Relaxed structures from a DFT study of PF2 adsorbed on Ir(111)

They can include metastable forms and reference structures, such as a clean host or a free molecule. Learned potentials proposed many of the starting structures, and made any amorphous part.

A slab (F2Ir96P), relaxed in rev-vdW-DF2 with the first 64 atoms held:
99
Lattice="10.9144 0 0 -5.4572 9.4522 0 0 0 27.5" pbc="T T F"
Ir 1.364 0.788 6
Ir 4.093 0.788 6
Ir 6.822 0.788 6
Ir 9.55 0.788 6
Ir 0 3.151 6
Ir 2.729 3.151 6
Ir 5.457 3.151 6
Ir 8.186 3.151 6
Ir -1.364 5.514 6
Ir 1.364 5.514 6
Ir 4.093 5.514 6
Ir 6.822 5.514 6
Ir -2.729 7.877 6
Ir 0 7.877 6
Ir 2.729 7.877 6
Ir 5.457 7.877 6
Ir 0 0 8.228
Ir 2.729 0 8.228
Ir 5.457 0 8.228
Ir 8.186 0 8.228
Ir -1.364 2.363 8.228
Ir 1.364 2.363 8.228
Ir 4.093 2.363 8.228
Ir 6.822 2.363 8.228
Ir -2.729 4.726 8.228
Ir 0 4.726 8.228
Ir 2.729 4.726 8.228
Ir 5.457 4.726 8.228
Ir -4.093 7.089 8.228
Ir -1.364 7.089 8.228
Ir 1.364 7.089 8.228
Ir 4.093 7.089 8.228
Ir 0 1.575 10.456
Ir 2.729 1.575 10.456
Ir 5.457 1.575 10.456
Ir 8.186 1.575 10.456
Ir -1.364 3.938 10.456
Ir 1.364 3.938 10.456
Ir 4.093 3.938 10.456
Ir 6.822 3.938 10.456
Ir -2.729 6.301 10.456
Ir 0 6.301 10.456
Ir 2.729 6.301 10.456
Ir 5.457 6.301 10.456
Ir -4.093 8.665 10.456
Ir -1.364 8.665 10.456
Ir 1.364 8.665 10.456
Ir 4.093 8.665 10.456
Ir 1.364 0.788 12.684
Ir 4.093 0.788 12.684
Ir 6.822 0.788 12.684
Ir 9.55 0.788 12.684
Ir 0 3.151 12.684
Ir 2.729 3.151 12.684
Ir 5.457 3.151 12.684
Ir 8.186 3.151 12.684
Ir -1.364 5.514 12.684
Ir 1.364 5.514 12.684
Ir 4.093 5.514 12.684
Ir 6.822 5.514 12.684
Ir -2.729 7.877 12.684
Ir 0 7.877 12.684
Ir 2.729 7.877 12.684
Ir 5.457 7.877 12.684
Ir 2.736 0.004 14.901
Ir 5.463 0.01 14.897
Ir 8.189 0.003 14.903
Ir -1.363 2.362 14.897
Ir 1.374 2.363 14.897
Ir 4.106 2.377 14.914
Ir 6.824 2.378 14.909
Ir 0.003 4.721 14.911
Ir 2.741 4.721 14.909
Ir 5.461 4.72 14.906
Ir 8.18 4.716 14.908
Ir -1.363 7.079 14.897
Ir 1.369 7.081 14.9
Ir 4.099 7.079 14.899
Ir 6.825 7.076 14.901
Ir -5.452 9.451 14.894
Ir 5.471 1.52 17.073
Ir 0.014 1.566 17.079
Ir 2.726 1.553 17.081
Ir 8.216 1.551 17.086
Ir -1.343 3.929 17.086
Ir 1.37 3.926 17.084
Ir -2.707 6.303 17.075
Ir 0.009 6.298 17.082
Ir 2.727 6.307 17.077
Ir 5.466 6.35 17.078
Ir -4.075 8.659 17.081
Ir -1.351 8.652 17.079
Ir 1.377 8.653 17.078
Ir 4.107 8.659 17.076
Ir 4.05 3.929 17.222
Ir 6.893 3.921 17.22
P 5.473 3.932 18.939
F 5.47 2.771 20.024
F 5.475 5.113 20.003

A slab (F2Ir96P), relaxed in rev-vdW-DF2 with the first 64 atoms held:
99
Lattice="10.9144 0 0 -5.4572 9.4522 0 0 0 27.5" pbc="T T F"
Ir 1.364 0.788 6
Ir 4.093 0.788 6
Ir 6.822 0.788 6
Ir 9.55 0.788 6
Ir 0 3.151 6
Ir 2.729 3.151 6
Ir 5.457 3.151 6
Ir 8.186 3.151 6
Ir -1.364 5.514 6
Ir 1.364 5.514 6
Ir 4.093 5.514 6
Ir 6.822 5.514 6
Ir -2.729 7.877 6
Ir 0 7.877 6
Ir 2.729 7.877 6
Ir 5.457 7.877 6
Ir 0 0 8.228
Ir 2.729 0 8.228
Ir 5.457 0 8.228
Ir 8.186 0 8.228
Ir -1.364 2.363 8.228
Ir 1.364 2.363 8.228
Ir 4.093 2.363 8.228
Ir 6.822 2.363 8.228
Ir -2.729 4.726 8.228
Ir 0 4.726 8.228
Ir 2.729 4.726 8.228
Ir 5.457 4.726 8.228
Ir -4.093 7.089 8.228
Ir -1.364 7.089 8.228
Ir 1.364 7.089 8.228
Ir 4.093 7.089 8.228
Ir 0 1.575 10.456
Ir 2.729 1.575 10.456
Ir 5.457 1.575 10.456
Ir 8.186 1.575 10.456
Ir -1.364 3.938 10.456
Ir 1.364 3.938 10.456
Ir 4.093 3.938 10.456
Ir 6.822 3.938 10.456
Ir -2.729 6.301 10.456
Ir 0 6.301 10.456
Ir 2.729 6.301 10.456
Ir 5.457 6.301 10.456
Ir -4.093 8.665 10.456
Ir -1.364 8.665 10.456
Ir 1.364 8.665 10.456
Ir 4.093 8.665 10.456
Ir 1.364 0.788 12.684
Ir 4.093 0.788 12.684
Ir 6.822 0.788 12.684
Ir 9.55 0.788 12.684
Ir 0 3.151 12.684
Ir 2.729 3.151 12.684
Ir 5.457 3.151 12.684
Ir 8.186 3.151 12.684
Ir -1.364 5.514 12.684
Ir 1.364 5.514 12.684
Ir 4.093 5.514 12.684
Ir 6.822 5.514 12.684
Ir -2.729 7.877 12.684
Ir 0 7.877 12.684
Ir 2.729 7.877 12.684
Ir 5.457 7.877 12.684
Ir 0.003 0.005 14.905
Ir 8.194 0.003 14.902
Ir -1.361 2.371 14.904
Ir 1.363 2.363 14.897
Ir 4.098 2.362 14.899
Ir 6.833 2.364 14.9
Ir -2.717 4.718 14.904
Ir -0.008 4.715 14.911
Ir 2.727 4.723 14.904
Ir 5.466 4.724 14.903
Ir -4.086 7.082 14.903
Ir -1.358 7.08 14.9
Ir 1.365 7.081 14.905
Ir 4.097 7.087 14.898
Ir -2.724 9.449 14.899
Ir 0.007 9.45 14.898
Ir 0.023 1.554 17.078
Ir 2.744 1.567 17.081
Ir 5.468 1.566 17.08
Ir 8.189 1.563 17.082
Ir 1.398 3.931 17.08
Ir 4.11 3.93 17.082
Ir 6.824 3.928 17.081
Ir -2.719 6.306 17.079
Ir 0.02 6.31 17.08
Ir 2.746 6.297 17.081
Ir 5.469 6.296 17.082
Ir -4.076 8.655 17.081
Ir -1.35 8.661 17.08
Ir 1.381 8.661 17.084
Ir 4.108 8.656 17.081
Ir -1.336 3.936 17.246
P -1.399 3.899 19.526
F -0.31 2.825 20.052
F -0.622 5.206 20.073
